Relaxed structures from a DFT study of a C vacancy near the interface of SiO2 on the polar faces of 4H-SiC

They can include metastable forms and reference structures, such as a clean host or a free molecule. Learned potentials proposed many of the starting structures, and made any amorphous part.

A periodic cell (C181H16O126Si240), relaxed in HSE06:
563
Lattice="10.6704 11.089 0 -11.524 11.089 0 -0.8096 0.6209 25.9901" pbc="T T T"
C 4.064 4.632 0.515
C 3.636 15.724 0.514
C -7.925 7.627 0.64
C 3.172 7.622 0.638
C 0.974 5.299 0.738
C -4.939 6.864 0.716
C 6.159 6.863 0.711
C -2.819 9.03 0.711
C 8.277 9.034 0.711
C -3.554 12.135 0.737
C 7.541 12.137 0.747
C -6.585 12.723 0.657
C 4.512 12.723 0.661
C 0.549 16.391 0.732
C 1.891 2.381 0.776
C -1.078 3.053 0.808
C -1.908 6.068 0.82
C 0.188 8.287 0.817
C -5.788 9.818 0.792
C 5.31 9.817 0.793
C -8.775 10.563 0.773
C 2.324 10.558 0.772
C -0.665 11.199 0.775
C 10.429 11.205 0.782
C 1.467 13.469 0.771
C -1.502 14.14 0.796
C -4.486 14.98 0.782
C 6.61 14.98 0.794
C -2.333 17.16 0.809
C -0.238 19.383 0.816
Si 2.756 5.849 1.183
Si -7.892 13.986 1.245
Si 3.206 13.987 1.245
Si 2.33 16.943 1.182
Si -6.218 8.088 1.344
Si 4.88 8.086 1.341
Si -4.058 10.326 1.278
Si 7.038 10.328 1.283
Si -5.783 16.218 1.299
Si 5.312 16.22 1.305
Si 0.613 3.579 1.404
Si -2.355 4.32 1.405
Si -3.239 7.322 1.359
Si 1.9 8.816 1.356
Si -1.11 9.497 1.386
Si -7.058 11.045 1.372
Si 4.039 11.043 1.373
Si 1.04 11.749 1.39
Si -10.06 11.752 1.397
Si -4.92 13.265 1.354
Si 6.174 13.266 1.364
Si 0.188 14.669 1.392
Si -2.779 15.412 1.389
Si -0.647 17.677 1.442
Si -3.666 18.412 1.354
Si 1.474 19.911 1.357
Si -1.538 20.591 1.388
Si -0.221 6.583 1.451
Si -1.882 12.451 1.5
Si 9.21 12.455 1.514
C 2.756 5.839 3.135
C 2.331 16.936 3.132
C -3.216 7.319 3.241
C -6.215 8.077 3.227
C 4.882 8.072 3.223
C 1.911 8.801 3.242
C -4.056 10.312 3.194
C 7.039 10.314 3.2
C -7.056 11.039 3.248
C 4.041 11.035 3.249
C -4.919 13.242 3.237
C 6.172 13.242 3.248
C -7.897 13.986 3.169
C 3.201 13.989 3.17
C -5.791 16.202 3.197
C 5.305 16.203 3.205
C -3.643 18.411 3.235
C 1.486 19.899 3.244
C 0.627 3.608 3.28
C -2.356 4.357 3.276
C -0.215 6.569 3.303
C -1.091 9.519 3.265
C -10.049 11.758 3.275
C 1.051 11.754 3.266
C -1.908 12.474 3.329
C 9.18 12.478 3.347
C 0.203 14.7 3.266
C -2.777 15.453 3.256
C -0.639 17.666 3.293
C -1.519 20.613 3.268
Si 2.351 4.122 3.836
Si 4.452 6.341 3.826
Si -4.5 8.573 3.839
Si 6.595 8.572 3.838
Si -6.208 14.477 3.84
Si 1.923 15.218 3.825
Si -4.08 16.685 3.85
Si 4.027 17.436 3.832
Si 0.216 1.895 3.934
Si -0.646 4.842 3.904
Si -3.655 5.596 3.862
Si 1.504 7.068 3.862
Si -1.51 7.802 3.895
Si -7.483 9.314 3.877
Si 3.611 9.306 3.871
Si 0.625 10.024 3.885
Si -2.364 10.75 3.898
Si 8.73 10.751 3.907
Si -5.346 11.518 3.858
Si 5.749 11.519 3.868
Si -8.332 12.269 3.867
Si 2.766 12.269 3.861
Si -0.204 12.985 3.918
Si -3.206 13.727 3.87
Si 7.876 13.723 3.9
Si 4.888 14.479 3.85
Si -1.067 15.938 3.887
Si 1.079 18.166 3.857
Si -1.937 18.895 3.891
Si 0.197 21.117 3.89
C 4.455 6.343 5.727
C -6.637 6.354 5.736
C -4.502 8.567 5.736
C 6.591 8.566 5.735
C -5.343 11.51 5.745
C -3.193 13.73 5.734
C -6.201 14.47 5.735
C 4.891 14.475 5.749
C 1.928 15.221 5.733
C -4.076 16.686 5.739
C 0.205 1.895 5.805
C 2.357 4.115 5.751
C -0.647 4.844 5.781
C -3.65 5.597 5.751
C 1.501 7.065 5.758
C -1.507 7.804 5.775
C -7.481 9.318 5.774
C 3.611 9.303 5.763
C 0.629 10.026 5.778
C -2.365 10.755 5.775
C 8.726 10.754 5.785
C 5.747 11.507 5.758
C -8.333 12.262 5.769
C 2.766 12.264 5.761
C -0.207 12.988 5.787
C 7.873 13.721 5.778
C -1.064 15.947 5.761
C 1.078 18.172 5.75
C -1.935 18.898 5.771
C 0.198 21.121 5.782
Si -4.901 13.237 6.323
Si -2.777 15.457 6.349
Si 0.65 3.622 6.393
Si -2.365 4.36 6.378
Si 2.772 5.834 6.395
Si -0.21 6.573 6.377
Si -3.229 7.328 6.365
Si -6.206 8.079 6.382
Si 4.887 8.065 6.371
Si -9.181 8.808 6.398
Si 1.913 8.792 6.394
Si -1.081 9.529 6.398
Si -4.077 10.278 6.389
Si 7.016 10.277 6.398
Si -7.046 11.045 6.405
Si 4.042 11.026 6.392
Si -10.037 11.758 6.413
Si 1.066 11.756 6.4
Si -1.925 12.488 6.363
Si 9.154 12.483 6.392
Si 6.161 13.228 6.381
Si -7.889 13.969 6.405
Si 3.193 13.985 6.387
Si 0.227 14.722 6.372
Si -5.792 16.201 6.35
Si 5.307 16.207 6.365
Si 2.344 16.941 6.385
Si -0.632 17.675 6.367
Si -3.657 18.417 6.357
Si -1.511 20.621 6.403
C -5.37 5.123 8.247
C -3.235 7.335 8.239
C -1.913 12.482 8.23
C -4.848 13.243 8.164
C 0.232 14.723 8.248
C -2.762 15.463 8.222
C -5.798 16.2 8.229
C -0.626 17.683 8.241
C -3.663 18.423 8.23
C 0.658 3.616 8.27
C -2.364 4.357 8.254
C 2.77 5.821 8.297
C -0.208 6.574 8.252
C -6.207 8.087 8.281
C 4.885 8.059 8.264
C -9.18 8.816 8.288
C 1.911 8.786 8.284
C -1.082 9.532 8.28
C -4.081 10.283 8.277
C 7.011 10.279 8.288
C 4.037 11.019 8.286
C -7.04 11.058 8.316
C -10.043 11.76 8.302
C 1.065 11.756 8.287
C 9.148 12.479 8.262
C 6.152 13.219 8.262
C -7.87 13.948 8.321
C 3.191 13.979 8.284
C 2.338 16.943 8.282
C -1.514 20.625 8.286
Si -1.936 6.115 8.827
Si -1.468 14.198 8.827
Si -4.497 14.971 8.774
Si 6.561 14.952 8.837
Si -2.349 17.216 8.809
Si -1.055 3.102 8.855
Si 1.056 5.335 8.92
Si -4.937 6.847 8.894
Si 3.191 7.547 8.921
Si -7.906 7.58 8.923
Si 0.199 8.294 8.901
Si -2.802 9.049 8.898
Si -5.793 9.819 8.944
Si 5.305 9.779 8.921
Si -8.753 10.545 8.932
Si 2.337 10.514 8.914
Si -11.766 11.266 8.914
Si -0.65 11.263 8.895
Si -3.608 12.007 8.863
Si 7.442 12.007 8.917
Si 4.454 12.741 8.939
Si -6.469 12.78 8.946
Si -9.594 13.477 8.944
Si 1.489 13.49 8.918
Si -7.478 15.662 8.94
Si 3.607 15.704 8.917
Si 0.632 16.442 8.906
Si -5.362 17.914 8.88
Si -0.223 19.399 8.904
Si -3.232 20.134 8.901
C -4.534 14.951 10.617
C -1.07 3.089 10.714
C -1.949 6.123 10.674
C -1.469 14.182 10.685
C 6.535 14.948 10.685
C -2.367 17.211 10.653
C 1.04 5.323 10.827
C -4.956 6.869 10.79
C 3.188 7.519 10.825
C -7.919 7.582 10.828
C 0.182 8.287 10.789
C -2.825 9.054 10.79
C 5.293 9.77 10.823
C -8.823 10.527 10.817
C 2.322 10.506 10.8
C -0.671 11.27 10.783
C -3.63 12.005 10.765
C 7.427 12.009 10.825
C -9.669 13.472 10.845
C 1.476 13.493 10.821
C 3.599 15.704 10.822
C 0.619 16.432 10.813
C -5.379 17.893 10.775
C -0.25 19.38 10.793
C -3.252 20.122 10.794
C -1.136 22.351 10.805
C -5.851 9.901 10.853
C 4.439 12.736 10.865
C -7.482 15.563 10.852
Si -2.384 4.356 11.092
Si -2.792 15.441 11.052
Si -4.969 13.234 11.21
Si -5.345 5.113 11.387
Si -0.269 6.554 11.399
Si -3.231 7.309 11.386
Si 1.89 8.774 11.415
Si -1.098 9.542 11.385
Si -4.101 10.304 11.427
Si 6.999 10.272 11.438
Si -10.11 11.749 11.426
Si 1.039 11.755 11.398
Si -1.94 12.516 11.423
Si 6.159 13.257 11.449
Si 0.172 14.707 11.443
Si -5.765 16.144 11.372
Si -0.698 17.644 11.391
Si -3.662 18.372 11.377
Si 1.446 19.885 11.432
Si -1.538 20.618 11.396
Si -1.54 1.422 11.457
Si 0.574 3.613 11.47
Si 2.761 5.775 11.467
Si 4.888 8.04 11.46
Si -6.23 8.118 11.478
Si 4.011 10.99 11.478
Si 3.163 13.991 11.495
Si 2.327 16.938 11.453
Si -7.231 11.111 11.605
Si -8.004 13.813 11.636
C -2.382 4.337 12.815
C -2.813 15.423 12.772
C -5.007 13.238 13.218
C -5.731 16.151 13.244
C -5.301 5.085 13.265
C -0.304 6.526 13.299
C -3.216 7.271 13.279
C 1.862 8.786 13.287
C -1.1 9.555 13.252
C -4.101 10.285 13.312
C 6.994 10.271 13.325
C -10.08 11.755 13.287
C 1.029 11.76 13.253
C -0.741 17.602 13.292
C -3.649 18.341 13.272
C 1.419 19.872 13.307
C -1.538 20.632 13.264
C -1.546 1.445 13.432
C 0.529 3.617 13.421
C 2.762 5.839 13.366
C 4.899 8.04 13.4
C -6.204 8.06 13.414
C 4.001 10.974 13.4
C -1.973 12.535 13.392
C 6.171 13.266 13.378
C 0.114 14.705 13.395
C 2.335 16.943 13.355
C -7.131 10.951 13.492
C 3.135 14.008 13.454
C -8.007 14.007 13.561
Si -0.931 4.789 13.848
Si -3.482 5.438 13.788
Si -1.52 7.813 13.838
Si -3.23 13.947 13.776
Si -1.368 15.855 13.822
Si -3.919 16.506 13.764
Si -1.957 18.885 13.839
Si -2.768 2.88 13.872
Si -6.565 6.298 13.919
Si 4.537 6.28 13.909
Si 1.405 7.064 13.893
Si 0.6 10.039 13.871
Si -2.392 10.772 13.909
Si 8.701 10.764 13.927
Si -5.39 11.519 13.931
Si -6.214 14.486 13.928
Si 0.963 18.144 13.897
Si 0.155 21.119 13.898
Si 0.188 1.863 14.006
Si -4.454 8.531 13.953
Si 6.641 8.513 13.954
Si 3.539 9.206 14.027
Si 5.721 11.516 13.964
Si -8.405 12.222 14.029
Si 2.713 12.232 13.953
Si -0.231 12.954 13.974
Si 4.9 14.504 13.954
Si 1.795 15.278 14.034
Si 2.197 4.196 14.079
Si -7.579 9.193 14.067
C -2.407 4.407 15.131
C -2.868 15.448 15.085
H 1.253 7.143 15.341
H 0.804 18.204 15.345
O 4.791 6.132 15.532
O -6.334 6.159 15.547
O -1.574 7.949 15.467
O -10.48 10.192 15.543
O 0.654 10.207 15.515
O -2.375 10.519 15.541
O -5.422 11.626 15.547
O -2.012 19.014 15.469
O 6.971 8.548 15.584
O -4.12 8.575 15.581
O 3.313 8.936 15.644
O 8.71 10.499 15.556
O 5.622 11.536 15.581
O 2.499 12.119 15.581
O -0.031 12.734 15.633
O -5.982 14.69 15.555
O 5.064 14.719 15.583
O 0.378 1.639 15.667
O 1.896 4.514 15.68
O -7.817 8.902 15.675
O -8.629 12.09 15.651
O 1.538 15.561 15.65
Si -2.622 9.012 16.113
Si -3.058 20.077 16.121
H -2.426 4.448 16.216
Si -10.06 11.607 16.247
Si 1.077 11.628 16.204
H -2.903 15.461 16.171
Si -6.347 15.964 16.489
Si 4.73 15.999 16.513
H -0.731 1.778 17.086
Si 2.381 5.138 17.099
O 2.453 6.75 17.093
Si -8.059 8.22 17.137
Si 3.067 8.251 17.108
Si 5.775 11.845 17.144
Si -5.319 11.861 17.127
H -1.148 12.85 17.075
Si 1.943 16.202 17.091
O 1.977 17.816 17.107
O 7.001 12.875 17.328
O -7.67 15.613 17.347
O -4.087 12.871 17.354
O 3.425 15.645 17.395
O -4.857 5.279 17.646
O -5.276 16.336 17.633
O -2.355 8.958 17.68
O -6.654 12.567 17.728
O 4.44 12.554 17.742
O -2.786 20.026 17.687
O -6.599 8.17 17.813
O 4.523 8.204 17.789
O -5.082 10.404 17.809
O -9.934 11.467 17.846
O 1.202 11.49 17.805
O 6.056 10.416 17.865
O -1.514 12.636 17.942
O -1.103 1.565 17.951
O -9.051 9.076 18.086
O 2.065 9.099 18.054
O 1.052 15.651 18.321
O 1.511 4.616 18.356
Si -2.918 13.247 18.396
Si 8.156 13.259 18.389
O -2.409 3.792 18.513
O -2.809 14.869 18.515
Si -5.547 9.076 18.619
Si 5.564 9.079 18.639
O -2.168 6.493 18.713
O -2.589 17.571 18.715
Si -2.724 8.003 18.925
Si 1.465 10.323 18.927
Si -3.152 19.076 18.937
O -4.334 8.09 19.019
Si -9.647 10.301 18.959
O -4.762 19.162 19.037
Si -6.998 13.308 19.13
Si 4.107 13.308 19.141
Si -5.247 5.044 19.242
Si -5.668 16.124 19.23
O -8.561 13.688 19.27
O 2.545 13.688 19.284
O -6.08 14.58 19.416
O 5.031 14.58 19.412
Si -2.427 5.086 19.487
Si -2.845 16.163 19.488
Si 1.875 3.713 19.663
H -6.298 5.94 19.713
O 0.061 10.022 19.654
Si 1.438 14.792 19.653
H -6.715 17.035 19.683
O -0.378 21.089 19.684
O -3.34 12.549 19.792
O 7.73 12.56 19.784
O -6.237 9.574 19.976
O 4.854 9.561 19.992
O -3.905 5.244 20.126
O 2.503 10.665 20.144
O -4.327 16.316 20.116
O 0.511 3.021 20.191
O -8.601 10.65 20.167
O 0.084 14.095 20.201
O -2.07 8.615 20.254
O -6.585 12.255 20.272
O 4.525 12.256 20.282
O -2.505 19.684 20.271
O -1.339 4.858 20.652
Si -7.05 10.77 20.666
Si 4.048 10.771 20.667
O -1.76 15.944 20.657
Si -1.012 9.692 20.814
Si -1.46 20.772 20.835
O 2.438 4.639 20.897
O 1.994 15.749 20.867
Si -0.532 3.608 21.295
O -1.841 10.983 21.325
O 9.226 10.978 21.318
Si -2.847 12.255 21.293
Si 8.233 12.26 21.283
Si -0.953 14.695 21.302
O -1.567 2.464 21.739
O 1.061 6.691 21.768
O -1.99 13.556 21.753
O 0.633 17.796 21.766
O -0.243 9.003 22.062
O -0.693 20.1 22.092
Si 1.652 5.238 22.187
O -6.58 10.686 22.214
O 4.505 10.689 22.219
O -4.175 12.024 22.21
O 6.91 12.033 22.207
Si 1.227 16.341 22.174
O 0.399 4.222 22.491
O -0.018 15.318 22.49
Si 0.2 7.632 22.764
Si -0.231 18.724 22.771
Si -5.474 11.526 23.066
Si 5.616 11.529 23.066
O -1.117 6.789 23.228
O -1.543 17.87 23.221
O 2.527 5.488 23.525
O 2.113 16.585 23.506
O -6.299 12.653 23.846
O 4.797 12.658 23.85
O 1.15 7.925 24.047
O -2.262 4.464 24.134
O -2.686 15.549 24.126
O 0.723 19.012 24.054
O -7.397 14.789 24.242
O 3.692 14.79 24.244
O -1.333 2.038 24.343
O -6.021 5.996 24.328
O -7.161 8.187 24.289
O -4.419 8.245 24.305
O 3.937 8.186 24.285
O -4.931 10.647 24.295
O 6.163 10.649 24.293
O -1.755 13.12 24.339
O -6.45 17.085 24.325
O -4.845 19.338 24.305
O -8.715 10.12 24.353
O 2.388 10.118 24.353
O -2.384 10.379 24.357
O 0.006 11.243 24.351
O -11.096 11.252 24.356
O -8.895 12.675 24.385
O 2.202 12.673 24.388
O -2.814 21.476 24.359
Si -1.499 5.878 24.498
Si -1.924 16.962 24.492
Si -7.842 16.261 24.621
Si 3.254 16.265 24.616
Si -5.779 7.517 24.839
Si 5.319 7.517 24.836
Si -8.656 8.566 24.782
Si 2.443 8.564 24.778
Si -3.78 9.674 24.848
Si 7.315 9.679 24.848
Si -7.441 13.293 24.763
Si 3.655 13.294 24.768
Si -9.596 11.326 24.923
Si 1.504 11.321 24.922
Si -1.458 11.626 24.905
Si 9.635 11.634 24.91
Si -2.294 3.125 25.075
Si -2.718 14.209 25.066
O -0.093 5.666 25.318
O -0.517 16.755 25.311
O -2.534 6.767 25.379
O -4.067 13.231 25.352
O 7.028 13.234 25.363
O -2.957 17.859 25.368
H 0.996 3.011 25.673
H -4.839 4.5 25.69
H -0.639 8.859 25.714
H -6.629 10.449 25.69
H 4.471 10.45 25.69
H 0.578 14.097 25.667
H -5.268 15.589 25.678
H -1.065 19.962 25.712
